Relaxed structures from a DFT study of Ga on Ge's site at the 90° Shockley partial in Ge (Fd-3m)

They can include metastable forms and reference structures, such as a clean host or a free molecule. Learned potentials proposed many of the starting structures, and made any amorphous part.

The defect in the dipole's cell (GaGe575, charge -1), relaxed in r2SCAN:
576
Lattice="19.6782 -19.7375 0.0104 21.9969 19.7375 -0.0297 0 0 16.0607" pbc="T T T"
Ge 20.502 -16.854 0.015
Ge 22.783 -16.018 0.013
Ge 15.726 -13.574 0.02
Ge 22.693 -13.559 0.01
Ge 18.043 -12.741 0.014
Ge 24.972 -12.693 0.007
Ge 11.004 -10.296 0.01
Ge 18.019 -10.273 0.011
Ge 24.946 -10.25 0.004
Ge 20.34 -9.451 0.007
Ge 20.374 -6.988 0.008
Ge 27.27 -6.991 -0.005
Ge 15.731 -6.16 0.002
Ge 22.698 -6.163 0.004
Ge 29.577 -6.188 0.018
Ge 8.612 -6.144 0.009
Ge 15.834 -3.69 0.002
Ge 22.805 -3.701 0.004
Ge 29.614 -3.742 0.027
Ge 3.828 -2.877 0.02
Ge 18.206 -2.879 0.002
Ge 25.136 -2.876 -0.005
Ge 18.522 -0.426 0.009
Ge 1.126 0.415 0.031
Ge 20.856 0.418 -0.011
Ge 35.516 2.819 0.033
Ge 7.672 2.919 -0.005
Ge 21.153 2.87 0.001
Ge 14.357 3.02 0.017
Ge 23.5 3.7 0
Ge 37.813 3.693 -0.017
Ge 16.66 3.765 0.003
Ge 30.661 6.08 0.016
Ge 16.721 6.202 0.006
Ge 23.612 6.162 -0.002
Ge 33.008 6.943 0.006
Ge 19.027 7.006 -0.001
Ge 25.955 6.971 0.002
Ge 25.985 9.441 -0.003
Ge 12.159 9.46 -0.013
Ge 19.048 9.454 0.001
Ge 14.458 10.257 0.023
Ge 21.352 10.28 -0.007
Ge 28.319 10.257 0.01
Ge 21.315 12.738 -0.01
Ge 28.29 12.736 -0.005
Ge 16.72 13.509 -0.015
Ge 23.62 13.564 -0.012
Ge 23.522 16.024 -0.013
Ge 18.896 16.832 -0.016
Ge 3.492 -0.413 0.081
Ge 7.949 0.45 0.072
Ge 30.62 3.572 0.063
Ge 14.433 12.689 0.058
Ge 31.924 -2.974 0.155
Ge 13.924 0.642 0.275
Ge 32.49 -0.633 0.694
Ge 11.604 0.65 1.305
Ge 34.811 -0.616 1.726
Ge 11.043 3.002 1.841
Ge 12.197 -6.084 1.943
Ge 12.233 -3.578 1.875
Ge 24.341 0.407 1.938
Ge 8.715 7.069 1.937
Ge 17.035 -16.851 2.02
Ge 19.331 -16.018 2.023
Ge 19.23 -13.56 2.017
Ge 26.123 -13.525 1.999
Ge 14.478 -12.795 2.017
Ge 21.532 -12.733 2.015
Ge 14.505 -10.302 2.01
Ge 21.5 -10.275 2.011
Ge 28.376 -10.246 1.982
Ge 16.838 -9.461 2.019
Ge 30.69 -9.491 2.002
Ge 9.842 -9.438 2.025
Ge 23.803 -9.439 2.012
Ge 30.684 -7.072 2.009
Ge 16.876 -6.983 2.022
Ge 23.833 -6.988 2.011
Ge 9.843 -6.928 2.012
Ge 19.22 -6.168 2.017
Ge 26.142 -6.169 2.004
Ge 5.032 -3.689 2.034
Ge 19.328 -3.701 2.021
Ge 26.235 -3.717 2.005
Ge 35.223 -3.009 2.009
Ge 21.677 -2.874 2.01
Ge 28.545 -2.913 2.042
Ge 7.354 -2.826 2.043
Ge 14.678 -2.816 1.987
Ge 28.804 -0.455 1.961
Ge 21.969 -0.419 1.99
Ge 17.492 0.424 2.039
Ge 39.364 0.421 1.985
Ge 4.263 2.887 2.014
Ge 17.718 2.881 2.015
Ge 24.66 2.86 1.994
Ga 34.165 3.515 1.998
Ge 27.056 3.641 1.99
Ge 20.041 3.705 2.011
Ge 6.508 3.77 1.98
Ge 13.272 3.899 1.997
Ge 34.153 6.017 1.989
Ge 27.134 6.124 1.997
Ge 20.147 6.162 2.007
Ge 13.299 6.305 2.011
Ge 29.498 6.915 2.037
Ge 15.609 7.036 2.014
Ge 22.468 6.993 2.005
Ge 29.511 9.421 2.014
Ge 15.612 9.463 2.026
Ge 22.501 9.455 2.004
Ge 17.904 10.281 2.009
Ge 24.823 10.278 2.002
Ge 17.865 12.725 2.007
Ge 24.795 12.745 2
Ge 20.153 13.554 2
Ge 27.116 13.579 2.002
Ge 20.051 16.004 1.991
Ge 22.329 16.848 1.992
Ge 22.012 19.31 2.001
Ge 32.971 -6.276 2.103
Ge 15.177 -0.385 2.085
Ge 4.667 0.435 2.088
Ge 31.745 2.753 2.116
Ge 32.958 -3.852 2.162
Ge 7.082 -0.354 2.196
Ge 31.083 0.368 2.409
Ge 11.74 -0.357 3.608
Ge 35.775 0.369 3.838
Ge 11.13 -2.765 3.91
Ge 38.175 -0.442 3.936
Ge 27.663 0.383 3.939
Ge 9.886 3.856 3.862
Ge 9.872 6.279 3.921
Ge 20.511 -16.85 4.029
Ge 22.789 -16.01 4.031
Ge 15.718 -13.593 4.011
Ge 22.688 -13.559 4.023
Ge 18.038 -12.755 4.021
Ge 24.975 -12.727 4.017
Ge 11.003 -10.304 4.033
Ge 18.018 -10.287 4.019
Ge 24.938 -10.284 4.015
Ge 20.34 -9.462 4.019
Ge 27.23 -9.464 3.998
Ge 13.332 -9.431 4.006
Ge 20.376 -6.999 4.019
Ge 27.234 -7.037 4.009
Ge 13.35 -6.926 3.986
Ge 29.544 -6.304 4.013
Ge 22.695 -6.166 4.017
Ge 8.683 -6.055 4.031
Ge 15.712 -6.131 4.027
Ge 29.572 -3.899 4.026
Ge 36.334 -3.77 4.042
Ge 22.801 -3.709 4.013
Ge 15.788 -3.649 4.035
Ge 8.668 -3.533 4.023
Ge 3.798 -2.887 4.031
Ge 18.183 -2.863 4.03
Ge 25.123 -2.884 4.009
Ge 3.473 -0.423 4.036
Ge 25.35 -0.426 3.986
Ge 1.147 0.424 4.01
Ge 20.874 0.416 4.034
Ge 28.163 2.815 4.042
Ge 35.48 2.833 3.956
Ge 14.293 2.909 3.982
Ge 21.166 2.871 4.015
Ge 7.621 3.018 4.014
Ge 16.606 3.712 4.018
Ge 23.515 3.697 4.003
Ge 37.798 3.671 3.999
Ge 16.699 6.165 4.02
Ge 23.624 6.165 4.006
Ge 33.009 6.929 3.991
Ge 19.009 6.983 4.013
Ge 25.97 6.977 4.001
Ge 12.159 7.074 4.015
Ge 19.037 9.435 4.011
Ge 12.153 9.493 4.022
Ge 26.004 9.457 4.004
Ge 14.466 10.247 4.041
Ge 21.341 10.269 4.012
Ge 28.344 10.292 4.012
Ge 21.306 12.726 4.008
Ge 28.338 12.79 4.005
Ge 16.719 13.526 4.025
Ge 23.609 13.553 4.005
Ge 23.502 16.01 3.999
Ge 18.903 16.846 3.999
Ge 18.501 -0.41 4.086
Ge 14.034 0.447 4.064
Ge 30.605 3.561 4.126
Ge 30.656 6.071 4.077
Ge 14.449 12.668 4.076
Ge 31.801 -2.999 4.182
Ge 8.049 0.629 4.3
Ge 31.238 -0.646 4.709
Ge 10.359 0.641 5.342
Ge 28.92 -0.643 5.747
Ge 34.896 -0.453 5.947
Ge 39.351 0.411 5.94
Ge 10.921 2.983 5.87
Ge 17.024 -16.861 6.03
Ge 19.324 -16.029 6.039
Ge 19.221 -13.569 6.032
Ge 26.122 -13.509 6.039
Ge 14.548 -12.749 6.021
Ge 21.525 -12.743 6.032
Ge 14.524 -10.269 6.011
Ge 21.49 -10.286 6.03
Ge 28.384 -10.257 6.001
Ge 16.856 -9.45 6.024
Ge 23.794 -9.458 6.022
Ge 30.684 -9.459 6.038
Ge 9.837 -9.44 6.037
Ge 16.889 -6.98 6.022
Ge 23.816 -7.01 6.025
Ge 30.679 -7.039 6.045
Ge 9.841 -6.936 6.036
Ge 19.231 -6.168 6.025
Ge 26.121 -6.203 6.018
Ge 12.191 -6.091 6.009
Ge 26.183 -3.767 6.02
Ge 5.015 -3.711 6.027
Ge 19.342 -3.706 6.024
Ge 12.22 -3.588 5.985
Ge 28.486 -3.021 6.007
Ge 21.689 -2.874 6.023
Ge 35.17 -2.92 6.029
Ge 7.316 -2.822 6.02
Ge 21.985 -0.422 6.035
Ge 24.319 0.422 6.015
Ge 4.27 2.901 6.027
Ge 17.705 2.873 6.029
Ge 24.632 2.875 6.025
Ge 13.232 3.744 5.998
Ge 20.037 3.697 6.019
Ge 27.003 3.684 6.022
Ge 34.335 3.652 6.016
Ge 6.52 3.794 6.042
Ge 34.225 6.131 6.003
Ge 13.267 6.19 6.006
Ge 20.144 6.159 6.02
Ge 27.114 6.154 6.022
Ge 8.731 7.048 5.956
Ge 15.574 6.991 6.029
Ge 22.469 6.982 6.015
Ge 29.471 6.956 6.046
Ge 15.594 9.431 6.045
Ge 22.5 9.445 6.016
Ge 29.5 9.447 6.029
Ge 17.896 10.248 6.02
Ge 24.823 10.264 6.013
Ge 17.869 12.69 6.016
Ge 24.79 12.731 6.01
Ge 20.149 13.555 6.014
Ge 27.108 13.56 6.011
Ge 20.058 16.012 6.01
Ge 22.339 16.852 6.008
Ge 22.037 19.319 5.983
Ge 32.978 -6.265 6.089
Ge 32.954 -3.843 6.142
Ge 14.632 -2.815 6.068
Ge 6.802 -0.383 6.129
Ge 4.499 0.433 6.067
Ge 17.321 0.429 6.096
Ge 31.998 2.807 6.124
Ge 14.894 -0.346 6.203
Ge 32.616 0.391 6.426
Ge 10.228 -0.389 7.62
Ge 10.85 -2.801 7.916
Ge 27.951 0.344 7.85
Ge 36.038 0.383 7.923
Ge 9.89 3.844 7.911
Ge 20.508 -16.854 8.046
Ge 22.788 -16.017 8.045
Ge 15.731 -13.568 8.038
Ge 22.694 -13.559 8.039
Ge 18.05 -12.74 8.043
Ge 24.973 -12.692 8.037
Ge 11.006 -10.3 8.045
Ge 18.019 -10.272 8.039
Ge 24.947 -10.25 8.034
Ge 13.344 -9.458 8.022
Ge 20.341 -9.451 8.038
Ge 27.249 -9.431 8.009
Ge 13.376 -6.969 8
Ge 20.374 -6.988 8.038
Ge 27.27 -6.991 8.025
Ge 15.73 -6.161 8.032
Ge 22.698 -6.163 8.034
Ge 29.577 -6.189 8.048
Ge 8.611 -6.141 8.04
Ge 36.323 -3.797 8.011
Ge 8.526 -3.666 8.029
Ge 15.833 -3.691 8.033
Ge 22.806 -3.701 8.035
Ge 18.206 -2.88 8.032
Ge 25.138 -2.876 8.026
Ge 18.521 -0.427 8.04
Ge 25.524 -0.431 7.959
Ge 38.342 -0.434 7.984
Ge 20.855 0.417 8.02
Ge 28.213 2.813 7.984
Ge 35.52 2.822 8.036
Ge 7.673 2.92 8.025
Ge 21.15 2.87 8.033
Ge 14.357 3.02 8.047
Ge 23.497 3.701 8.032
Ge 37.827 3.702 8.023
Ge 16.66 3.765 8.033
Ge 30.653 6.085 8.042
Ge 16.721 6.202 8.037
Ge 23.611 6.162 8.029
Ge 9.865 6.266 7.965
Ge 33.003 6.93 8.013
Ge 12.164 7.039 8.009
Ge 19.027 7.006 8.029
Ge 25.954 6.972 8.031
Ge 25.984 9.442 8.028
Ge 12.159 9.46 8.017
Ge 19.048 9.454 8.031
Ge 21.352 10.281 8.023
Ge 28.318 10.257 8.038
Ge 21.315 12.738 8.021
Ge 28.29 12.737 8.026
Ge 16.721 13.507 8.015
Ge 23.62 13.564 8.019
Ge 23.523 16.025 8.017
Ge 18.894 16.836 8.014
Ge 29.613 -3.743 8.056
Ge 3.828 -2.877 8.051
Ge 3.494 -0.413 8.113
Ge 1.129 0.416 8.062
Ge 7.95 0.451 8.102
Ge 30.629 3.58 8.062
Ge 14.459 10.257 8.054
Ge 14.433 12.689 8.087
Ge 31.923 -2.981 8.184
Ge 13.924 0.643 8.305
Ge 32.486 -0.638 8.707
Ge 11.604 0.65 9.335
Ge 34.796 -0.63 9.753
Ge 12.232 -3.578 9.905
Ge 11.043 3.003 9.871
Ge 19.233 -13.558 10.048
Ge 26.124 -13.525 10.029
Ge 14.504 -12.8 10.048
Ge 21.536 -12.732 10.045
Ge 14.499 -10.302 10.04
Ge 21.502 -10.274 10.042
Ge 28.377 -10.246 10.013
Ge 16.838 -9.466 10.05
Ge 30.691 -9.492 10.033
Ge 23.805 -9.438 10.043
Ge 30.684 -7.073 10.04
Ge 23.834 -6.986 10.041
Ge 9.843 -6.928 10.042
Ge 19.219 -6.171 10.048
Ge 26.144 -6.167 10.034
Ge 12.197 -6.084 9.973
Ge 26.238 -3.713 10.036
Ge 35.222 -3.019 10.039
Ge 21.676 -2.875 10.04
Ge 14.677 -2.817 10.018
Ge 21.969 -0.42 10.021
Ge 28.811 -0.446 9.991
Ge 24.342 0.406 9.968
Ge 39.367 0.42 10.016
Ge 4.268 2.888 10.045
Ge 17.717 2.881 10.046
Ge 24.66 2.86 10.024
Ge 34.177 3.528 10.031
Ge 27.057 3.643 10.019
Ge 20.038 3.705 10.041
Ge 6.511 3.771 10.011
Ge 13.271 3.9 10.028
Ge 27.132 6.126 10.027
Ge 34.157 6.05 10.022
Ge 20.146 6.162 10.037
Ge 13.299 6.305 10.041
Ge 15.609 7.036 10.045
Ge 22.466 6.993 10.035
Ge 8.716 7.07 9.968
Ge 29.509 9.422 10.044
Ge 22.5 9.455 10.034
Ge 17.905 10.28 10.039
Ge 24.822 10.279 10.032
Ge 17.866 12.723 10.037
Ge 24.795 12.746 10.03
Ge 20.153 13.555 10.03
Ge 27.116 13.58 10.033
Ge 20.05 16.006 10.022
Ge 22.329 16.847 10.022
Ge 22.016 19.31 10.032
Ge 17.046 -16.852 10.051
Ge 19.341 -16.015 10.054
Ge 9.84 -9.44 10.055
Ge 16.873 -6.986 10.052
Ge 32.971 -6.278 10.133
Ge 5.033 -3.688 10.064
Ge 19.327 -3.703 10.051
Ge 28.551 -2.909 10.073
Ge 7.354 -2.824 10.073
Ge 15.177 -0.385 10.115
Ge 4.67 0.436 10.118
Ge 17.491 0.423 10.069
Ge 31.713 2.765 10.145
Ge 29.496 6.917 10.068
Ge 15.612 9.463 10.056
Ge 32.956 -3.854 10.193
Ge 7.084 -0.353 10.227
Ge 31.107 0.355 10.447
Ge 11.74 -0.356 11.638
Ge 11.129 -2.764 11.94
Ge 35.757 0.354 11.859
Ge 9.887 3.856 11.893
Ge 24.977 -12.726 12.047
Ge 24.939 -10.283 12.046
Ge 20.341 -9.461 12.05
Ge 27.231 -9.463 12.028
Ge 13.334 -9.432 12.04
Ge 20.376 -6.999 12.049
Ge 27.235 -7.036 12.04
Ge 13.349 -6.927 12.016
Ge 29.545 -6.303 12.044
Ge 22.696 -6.166 12.047
Ge 22.802 -3.709 12.043
Ge 25.125 -2.883 12.039
Ge 25.352 -0.426 12.015
Ge 38.173 -0.436 11.966
Ge 1.15 0.425 12.04
Ge 27.667 0.383 11.97
Ge 35.483 2.826 12.01
Ge 14.293 2.909 12.012
Ge 21.164 2.871 12.044
Ge 7.622 3.018 12.045
Ge 16.605 3.712 12.049
Ge 23.513 3.697 12.032
Ge 37.809 3.68 12.02
Ge 23.623 6.165 12.036
Ge 9.873 6.279 11.952
Ge 33.003 6.919 12.047
Ge 19.009 6.983 12.043
Ge 25.97 6.977 12.032
Ge 12.16 7.074 12.045
Ge 19.037 9.434 12.042
Ge 26.003 9.458 12.034
Ge 21.341 10.269 12.042
Ge 28.343 10.292 12.044
Ge 21.306 12.726 12.038
Ge 28.338 12.79 12.035
Ge 23.608 13.553 12.035
Ge 23.502 16.01 12.029
Ge 18.9 16.849 12.029
Ge 20.517 -16.849 12.06
Ge 22.794 -16.009 12.06
Ge 15.724 -13.587 12.054
Ge 22.69 -13.558 12.054
Ge 18.045 -12.754 12.054
Ge 11.005 -10.307 12.059
Ge 18.019 -10.286 12.052
Ge 8.682 -6.054 12.06
Ge 15.712 -6.132 12.057
Ge 29.573 -3.898 12.058
Ge 36.334 -3.773 12.074
Ge 15.788 -3.65 12.065
Ge 8.668 -3.532 12.053
Ge 3.799 -2.887 12.061
Ge 18.182 -2.864 12.06
Ge 3.476 -0.423 12.066
Ge 18.5 -0.411 12.116
Ge 14.034 0.447 12.094
Ge 20.873 0.416 12.063
Ge 28.168 2.815 12.068
Ge 30.647 6.076 12.112
Ge 16.698 6.165 12.051
Ge 12.153 9.493 12.052
Ge 14.466 10.247 12.072
Ge 14.449 12.668 12.107
Ge 16.72 13.523 12.055
Ge 31.801 -3 12.215
Ge 30.617 3.57 12.187
Ge 8.05 0.629 12.331
Ge 31.244 -0.646 12.756
Ge 10.359 0.641 13.373
Ge 28.92 -0.642 13.782
Ge 10.921 2.983 13.901
Ge 14.524 -10.269 14.046
Ge 28.384 -10.257 14.031
Ge 26.122 -6.203 14.048
Ge 12.191 -6.091 14.04
Ge 12.22 -3.588 14.015
Ge 28.487 -3.02 14.039
Ge 7.316 -2.822 14.05
Ge 34.896 -0.456 13.984
Ge 24.319 0.422 14.044
Ge 39.351 0.41 13.973
Ge 13.232 3.744 14.029
Ge 20.037 3.697 14.05
Ge 13.267 6.19 14.037
Ge 8.731 7.048 13.987
Ge 22.469 6.982 14.046
Ge 22.5 9.444 14.046
Ge 24.823 10.264 14.044
Ge 17.869 12.69 14.048
Ge 24.79 12.731 14.04
Ge 20.149 13.555 14.043
Ge 27.108 13.56 14.041
Ge 20.058 16.012 14.039
Ge 22.339 16.852 14.038
Ge 22.038 19.319 14.01
Ge 17.024 -16.862 14.064
Ge 19.323 -16.029 14.062
Ge 19.221 -13.569 14.067
Ge 26.122 -13.509 14.069
Ge 14.549 -12.748 14.063
Ge 21.525 -12.743 14.063
Ge 21.491 -10.285 14.061
Ge 23.794 -9.457 14.053
Ge 30.684 -9.459 14.068
Ge 9.837 -9.439 14.066
Ge 16.857 -9.45 14.057
Ge 16.889 -6.98 14.053
Ge 23.816 -7.009 14.056
Ge 30.679 -7.038 14.076
Ge 9.841 -6.936 14.062
Ge 32.978 -6.264 14.12
Ge 19.231 -6.168 14.055
Ge 26.184 -3.767 14.051
Ge 5.015 -3.711 14.058
Ge 19.342 -3.706 14.054
Ge 21.689 -2.874 14.053
Ge 35.17 -2.922 14.058
Ge 14.632 -2.815 14.098
Ge 21.985 -0.422 14.064
Ge 4.499 0.433 14.098
Ge 17.32 0.429 14.126
Ge 4.27 2.901 14.059
Ge 17.705 2.873 14.059
Ge 24.634 2.875 14.05
Ge 27.005 3.683 14.051
Ge 34.339 3.653 14.067
Ge 6.519 3.794 14.073
Ge 34.226 6.132 14.054
Ge 20.144 6.159 14.05
Ge 27.114 6.154 14.051
Ge 15.574 6.991 14.059
Ge 29.471 6.957 14.089
Ge 15.594 9.431 14.076
Ge 29.5 9.447 14.059
Ge 17.896 10.248 14.051
Ge 32.953 -3.843 14.176
Ge 6.802 -0.383 14.159
Ge 14.894 -0.347 14.233
Ge 32.001 2.81 14.183
Ge 32.62 0.393 14.473
Ge 10.228 -0.389 15.651
Ge 10.85 -2.802 15.947
Ge 27.946 0.346 15.884
Ge 36.05 0.393 15.943
Ge 9.889 3.843 15.942
Ge 27.248 -9.431 16.039
Ge 13.377 -6.968 16.031
Ge 36.322 -3.794 16.043
Ge 25.521 -0.432 15.988
Ge 38.342 -0.441 16.014
Ge 28.21 2.815 16.012
Ge 9.865 6.265 15.996
Ge 12.163 7.039 16.039
Ge 13.343 -9.456 16.056
Ge 8.527 -3.667 16.058
